Relaxed structures from a DFT study of a free-standing 2.2 nm thick (111) film of Co (Fm-3m); 11 atomic layers

They can include metastable forms, forms that only their symmetry keeps from distorting, and reference structures, such as a clean host or a free molecule. Many lattices were held, and may come from another functional.

A film (11 Co atoms, net moment 17.9 μB), relaxed in PBEsol:
11
Lattice="2.4482 0 0 1.2241 2.1202 0 0 0 35" pbc="T T F"
Co 1.224 0.707 7.542
Co 0 0 9.477
Co 2.448 1.413 11.511
Co 1.224 0.707 13.495
Co 0 0 15.501
Co 2.448 1.413 17.5
Co 1.224 0.707 19.499
Co 0 0 21.505
Co 2.448 1.413 23.489
Co 1.224 0.707 25.523
Co 0 0 27.458
